Relaxed surfaces of LiSiGa6 (R-3m)

Miller indices refer to the conventional cell with roughly a = 8.1 Å, c = 16.8 Å. A slab's termination, or an adsorbate's site, needn't be the most stable one. Unless it was free, the lattice is the bulk crystal's, which may come from another functional.

A (11-20) slab (36 Ga, 6 Li and 6 Si atoms), relaxed in r2SCAN+rVV10:
48
Lattice="7.2898 0 0 -1.6284 10.7472 0 0 0 25.9195" pbc="T T F"
Ga 1.749 4.776 7.817
Ga 3.913 5.971 7.817
Ga 1.388 2.274 7.963
Ga 4.273 8.473 7.963
Ga 2.34 0.008 8.524
Ga 3.322 10.739 8.524
Ga 6.171 2.21 8.625
Ga -0.51 8.537 8.625
Si 5.57 4.599 8.917
Si 0.092 6.148 8.917
Li 3.533 1.833 10.293
Li 2.128 8.914 10.293
Ga 0.713 1.833 10.434
Ga 4.948 8.914 10.434
Ga 4.008 4.704 10.763
Ga 1.654 6.043 10.763
Ga 5.961 0.526 10.992
Ga -0.299 10.221 10.992
Ga 1.776 3.647 11.613
Ga 3.886 7.1 11.613
Si 4.565 0.775 12.96
Li 6.755 2.579 12.96
Ga 3.892 3.117 12.96
Ga 5.274 5.309 12.96
Ga 0.387 5.438 12.96
Ga 1.77 7.63 12.96
Li -1.093 8.168 12.96
Si 1.097 9.972 12.96
Ga 1.776 3.647 14.307
Ga 3.886 7.1 14.307
Ga 5.961 0.526 14.927
Ga -0.299 10.221 14.927
Ga 4.008 4.704 15.156
Ga 1.654 6.043 15.156
Ga 0.713 1.833 15.486
Ga 4.948 8.914 15.486
Li 3.533 1.833 15.626
Li 2.128 8.914 15.626
Si 5.57 4.599 17.002
Si 0.092 6.148 17.002
Ga 6.171 2.21 17.294
Ga -0.51 8.537 17.294
Ga 2.34 0.008 17.396
Ga 3.322 10.739 17.396
Ga 1.388 2.274 17.957
Ga 4.273 8.473 17.957
Ga 1.749 4.776 18.103
Ga 3.913 5.971 18.103

A (10-11) slab (24 Ga, 4 Li and 4 Si atoms), relaxed in r2SCAN+rVV10:
32
Lattice="7.2898 0 0 -2.8307 6.7178 0 0 0 26.0012" pbc="T T F"
Si -0.348 5.07 6.945
Ga 3.669 2.404 7.447
Ga 1.607 3.772 7.457
Ga 3.445 0.056 8.332
Ga 5.746 3.521 8.332
Li -1.788 6.025 9.501
Ga -0.347 1.792 9.7
Ga 2.129 1.88 9.717
Ga 3.554 4.025 9.717
Ga 2.673 6.342 9.7
Ga 3.349 0.085 11.159
Ga 5.681 3.599 11.159
Li 1.215 4.032 11.399
Ga 5.678 1.07 11.869
Ga 3.521 2.502 11.954
Si -1.075 5.552 12.486
Si 7.163 0.084 13.515
Ga 2.567 3.135 14.048
Ga 0.409 4.567 14.132
Li 4.872 1.605 14.602
Ga 0.406 2.038 14.843
Ga 2.738 5.552 14.843
Ga 2.534 1.611 16.285
Ga -0.855 3.845 16.301
Ga 3.958 3.757 16.285
Ga 0.583 6.013 16.301
Li -2.245 6.329 16.5
Ga 0.342 2.115 17.669
Ga 2.642 5.581 17.669
Ga 4.481 1.864 18.545
Ga 2.419 3.233 18.554
Si 6.436 0.567 19.056

A (12-32) slab (60 Ga, 10 Li and 10 Si atoms), relaxed in r2SCAN+rVV10 with the first 30 atoms held:
80
Lattice="10.8699 0 0 -3.7968 11.5386 0 0 0 26.7136" pbc="T T F"
Ga 0.316 6.47 11.09
Ga 6.757 5.069 11.361
Ga 4.684 10.781 11.508
Si 2.283 10.535 11.6
Ga 9.233 1.603 12.067
Ga 5.205 3.011 12.129
Ga 4.344 5.446 12.058
Ga 6.71 9.277 12.069
Li -1.574 8.082 12.515
Li 3.758 8.242 12.455
Ga 0.776 1.774 12.841
Ga 7.618 3.182 12.903
Ga 6.344 7.047 12.901
Ga -2.16 10.877 12.911
Si -0.099 5.788 13.37
Ga 8.37 5.543 13.461
Ga 6.297 11.255 13.608
Ga 1.868 9.854 13.88
Ga 3.592 4.028 14.026
Si 1.191 3.782 14.118
Ga 5.618 2.524 14.587
Ga 4.344 6.388 14.585
Ga 0.316 7.796 14.647
Ga -0.545 10.232 14.577
Li 8.204 1.328 15.033
Li 2.666 1.489 14.973
Ga 5.252 0.293 15.419
Ga 7.618 4.124 15.429
Ga 6.757 6.56 15.359
Ga 2.729 7.967 15.421
Li -1.483 10.049 7.607
Ga 2.914 7.568 7.848
Ga 0.942 9.044 7.848
Ga 4.8 0.06 7.869
Ga 2.579 1.196 7.976
Ga 3.285 3.478 8.449
Ga 1.782 5.423 8.424
Ga 0.462 0.202 8.658
Ga 5.722 3.691 8.653
Li 3.402 10.21 8.738
Ga 6.625 1.439 8.779
Si 5.064 7.671 8.931
Si 6.592 5.881 8.977
Ga -1.942 6.126 9.187
Ga -0.17 4.486 9.405
Ga 8.948 0.733 9.497
Ga -0.795 8.258 9.524
Ga 6.124 9.753 9.584
Li 8.293 3.383 9.85
Ga 0.165 2.247 10.305
Ga 3.165 6.596 10.314
Ga 1.637 8.589 10.333
Ga -2.276 9.966 10.409
Ga 2.41 0.829 10.82
Si 4.949 0.983 10.754
Li 1.969 4.086 11.381
Si 5.902 10.586 15.889
Ga 3.49 10.302 16.002
Li 2.306 5.378 16.144
Li -1.395 6.085 16.122
Ga 5.159 4.496 16.245
Ga 0.683 2.958 16.279
Si 7.075 8.599 16.669
Ga -1.311 8.865 16.782
Ga -0.408 11.185 17.1
Ga 9.301 3.554 17.192
Ga 10.196 0.976 17.34
Ga 0.718 7.339 17.267
Ga 1.71 1.186 17.852
Ga 1.979 11.193 17.949
Ga 5.106 7.849 18.002
Ga 2.789 8.776 18.053
Ga 0.316 4.947 18.17
Ga 2.445 3.565 18.277
Ga 7.939 2.03 18.504
Si 4.878 3.209 18.508
Ga 4.67 5.507 18.774
Ga 0.233 9.325 19.111
Ga 2.183 6.174 19.491
Si 5.961 1.442 19.583

A (12-32) slab (60 Ga, 10 Li and 10 Si atoms), relaxed in r2SCAN+rVV10 with the first 30 atoms held:
80
Lattice="10.8699 0 0 -3.7968 11.5386 0 0 0 26.7136" pbc="T T F"
Ga 0.316 6.47 11.09
Ga 6.757 5.069 11.361
Ga 4.684 10.781 11.508
Si 2.283 10.535 11.6
Ga 9.233 1.603 12.067
Ga 5.205 3.011 12.129
Ga 4.344 5.446 12.058
Ga 6.71 9.277 12.069
Li -1.574 8.082 12.515
Li 3.758 8.242 12.455
Ga 0.776 1.774 12.841
Ga 7.618 3.182 12.903
Ga 6.344 7.047 12.901
Ga -2.16 10.877 12.911
Si -0.099 5.788 13.37
Ga 8.37 5.543 13.461
Ga 6.297 11.255 13.608
Ga 1.868 9.854 13.88
Ga 3.592 4.028 14.026
Si 1.191 3.782 14.118
Ga 5.618 2.524 14.587
Ga 4.344 6.388 14.585
Ga 0.316 7.796 14.647
Ga -0.545 10.232 14.577
Li 8.204 1.328 15.033
Li 2.666 1.489 14.973
Ga 5.252 0.293 15.419
Ga 7.618 4.124 15.429
Ga 6.757 6.56 15.359
Ga 2.729 7.967 15.421
Li -1.507 9.991 7.611
Ga 4.779 0.006 7.832
Ga 2.963 7.589 7.837
Ga 2.55 1.123 7.91
Ga 0.962 9.014 7.864
Ga 3.176 3.408 8.382
Ga 1.829 5.473 8.438
Ga 5.624 3.707 8.643
Ga 0.441 0.195 8.664
Ga 6.547 1.44 8.779
Li 3.377 10.215 8.784
Si 6.591 5.859 8.973
Si 5.085 7.671 8.97
Ga -1.925 6.112 9.05
Ga -0.126 4.497 9.403
Ga 8.917 0.754 9.502
Ga -0.802 8.228 9.527
Ga 6.131 9.761 9.583
Li 8.287 3.403 9.771
Ga 0.166 2.244 10.303
Ga 3.187 6.628 10.321
Ga 1.634 8.592 10.34
Ga -2.272 9.959 10.411
Ga 2.409 0.821 10.801
Si 4.943 0.982 10.766
Li 1.968 4.105 11.371
Si 5.904 10.589 15.89
Ga 3.493 10.301 15.994
Li 2.302 5.38 16.138
Li -1.412 6.099 16.135
Ga 5.155 4.493 16.247
Ga 0.672 2.958 16.28
Si 7.076 8.6 16.668
Ga -1.309 8.867 16.781
Ga -0.402 11.181 17.107
Ga 9.296 3.561 17.196
Ga 0.717 7.341 17.261
Ga 10.194 0.969 17.364
Ga 1.717 1.193 17.841
Ga 5.11 7.841 17.998
Ga 2.793 8.772 18.048
Ga 1.989 11.194 17.952
Ga 0.312 4.954 18.172
Ga 2.448 3.578 18.258
Ga 7.953 2.01 18.506
Si 4.878 3.205 18.504
Ga 4.656 5.504 18.782
Ga 0.241 9.319 19.123
Ga 2.173 6.183 19.499
Si 5.968 1.444 19.587

A (01-15) slab (48 Ga, 8 Li and 8 Si atoms), relaxed in r2SCAN+rVV10 with the first 22 atoms held:
64
Lattice="8.063 0 0 4.0315 12.9195 0 0 0 26.1078" pbc="T T F"
Si 4.032 3.857 11.148
Ga 5.93 7.973 11.49
Ga 10.196 7.973 11.49
Ga 2.133 5.285 11.586
Ga 5.93 5.285 11.586
Si 4.032 9.401 11.928
Li 8.063 1.87 12.386
Ga 2.683 0.224 12.539
Ga 5.38 0.224 12.539
Ga 8.063 8.848 12.555
Ga 4.032 2.324 13.014
Ga 8.063 4.645 13.094
Ga 6.715 6.744 13.569
Ga 9.411 6.744 13.569
Ga 8.063 11.04 13.553
Li 4.032 5.098 13.722
Si 4.032 10.487 14.18
Ga 1.898 1.683 14.522
Ga 6.165 1.683 14.522
Ga 5.93 11.915 14.618
Ga 10.196 11.915 14.618
Si 8.063 3.111 14.96
Ga 4.034 10.536 7.314
Ga 6.077 8.959 7.658
Ga 10.051 8.963 7.653
Li 8.064 4.261 7.872
Ga 6.087 11.895 8.214
Ga 10.041 11.893 8.218
Si 8.063 10.334 8.26
Ga 2.136 1.457 8.454
Ga 5.927 1.456 8.459
Ga 4.031 5.398 8.749
Si 4.032 2.927 8.881
Ga 6.496 6.493 9.248
Ga 9.63 6.493 9.249
Li 4.031 8.049 9.399
Ga 8.063 2.154 9.533
Ga 4.032 10.867 9.944
Ga 8.063 8.597 9.997
Ga 8.063 4.429 10.491
Ga 1.3 0.105 10.566
Ga 6.765 0.104 10.569
Li 8.063 11.623 10.586
Ga 2.731 6.863 15.542
Ga 5.33 6.865 15.539
Li 8.063 8.265 15.522
Ga 4.031 2.539 15.617
Ga 8.063 11.291 16.111
Ga 4.031 9.021 16.163
Ga 4.031 4.815 16.575
Li 4.032 11.84 16.709
Ga 2.464 0.475 16.859
Ga 5.599 0.476 16.859
Si 8.063 4.041 17.227
Ga 8.063 1.571 17.359
Ga 6.168 5.513 17.649
Ga 1.896 5.512 17.654
Si 8.063 9.554 17.848
Ga 6.085 7.995 17.89
Ga 10.039 7.993 17.894
Li 4.03 2.707 18.236
Ga 10.049 10.929 18.449
Ga 6.076 10.925 18.455
Ga 4.029 9.352 18.794
